Relaxed point defects in MnPd7 (Fm-3m)

Each is one defect in a periodic cell, named by the atoms that it adds and removes. Nearby atoms may have rearranged, and its site needn't be the most stable one. Unless it was free, the lattice is the bulk crystal's, which may come from another functional.

One Mn vacancy (Mn5Pd42, net moment 34.6 μB), relaxed in r2SCAN:
47
Lattice="7.8163 3.9081 -3.9081 3.9081 -7.8163 -3.9081 -7.8163 3.9081 -3.9081" pbc="T T T"
Pd 1.967 -0.002 -9.784
Pd -1.967 -1.967 -7.818
Pd 1.961 -1.954 -7.819
Pd 5.859 -1.952 -7.818
Pd 9.779 -1.964 -7.816
Mn 0 -0.017 -7.833
Pd 3.91 0.002 -7.824
Pd 1.955 1.949 -7.821
Pd 0.002 3.916 -7.818
Pd -1.963 -3.908 -5.872
Pd 1.957 -3.909 -5.86
Pd 5.855 -3.911 -5.862
Pd -3.908 -1.965 -5.874
Pd -0.001 -1.956 -5.866
Pd 7.817 -1.958 -5.864
Pd 3.908 -1.947 -5.856
Pd -1.955 -0.005 -5.867
Pd 1.954 0 -5.862
Pd 5.863 0.005 -5.857
Pd 0 1.947 -5.869
Pd -3.909 1.958 -5.86
Pd 3.909 1.956 -5.858
Pd -1.947 3.911 -5.862
Pd 1.951 3.909 -5.864
Pd 5.871 3.908 -5.852
Pd 0.003 5.875 -5.875
Mn 0 -3.907 -3.907
Pd 3.906 -3.916 -3.907
Pd -1.954 -1.954 -3.908
Pd 5.862 -1.954 -3.908
Pd 1.953 -1.949 -3.903
Mn -3.908 -0.001 -3.909
Pd -0.002 -0.002 -3.9
Mn 3.908 0.017 -3.891
Pd -5.871 1.964 -3.908
Pd -1.951 1.952 -3.907
Pd 1.947 1.954 -3.905
Pd 5.875 1.967 -3.907
Pd -3.914 3.908 -3.908
Mn 0 3.908 -3.908
Pd 3.914 3.908 -3.908
Pd 1.954 -3.908 -1.954
Pd -3.908 1.954 -1.954
Pd 3.908 1.954 -1.954
Pd 0 -1.943 -1.943
Pd 1.941 0.002 -1.941
Pd -0.003 1.941 -1.941

One Pd vacancy (Mn6Pd41, net moment 37.8 μB), relaxed in r2SCAN:
47
Lattice="7.8163 3.9081 -3.9081 3.9081 -7.8163 -3.9081 -7.8163 3.9081 -3.9081" pbc="T T T"
Pd 0 -1.951 -9.768
Pd 3.911 -1.945 -9.772
Pd 1.983 0.034 -9.772
Pd 1.978 3.877 -9.767
Pd 3.912 0.034 -7.85
Pd 1.983 1.956 -7.851
Mn -3.908 -3.878 -7.787
Pd -0.004 -3.903 -7.81
Pd 7.82 -3.902 -7.811
Pd -1.983 -1.956 -7.782
Pd 9.795 -1.957 -7.785
Pd 1.96 -1.943 -7.822
Pd 5.859 -1.947 -7.823
Mn 0 0 -7.816
Pd -1.96 1.943 -7.81
Pd 0.004 3.903 -7.823
Pd 3.905 -5.864 -5.853
Pd -1.978 -3.877 -5.865
Pd 1.957 -3.915 -5.855
Pd 5.856 -3.914 -5.852
Pd 0 -1.954 -5.863
Pd 3.908 -1.954 -5.862
Pd 7.816 -1.954 -5.862
Pd -1.983 -0.034 -5.86
Pd 1.96 0.006 -5.873
Pd 5.859 0.007 -5.869
Pd -3.911 1.945 -5.86
Pd 0 1.951 -5.865
Pd 3.911 1.956 -5.871
Pd -1.954 3.908 -5.862
Pd 1.957 3.901 -5.871
Mn 0 -3.908 -3.908
Pd 3.904 -3.942 -3.874
Pd -1.978 -1.951 -3.939
Pd 1.957 -1.961 -3.901
Mn -3.908 -0.03 -3.938
Pd -0.004 -0.007 -3.914
Mn 3.908 0.002 -3.906
Pd -1.957 1.946 -3.915
Pd -5.862 1.954 -3.908
Pd 1.954 1.954 -3.908
Pd 5.865 1.963 -3.901
Mn 0 3.906 -3.91
Pd -1.954 0 -1.954
Pd -3.908 1.948 -1.96
Pd 0 -1.948 -1.948
Pd 1.951 0.007 -1.946
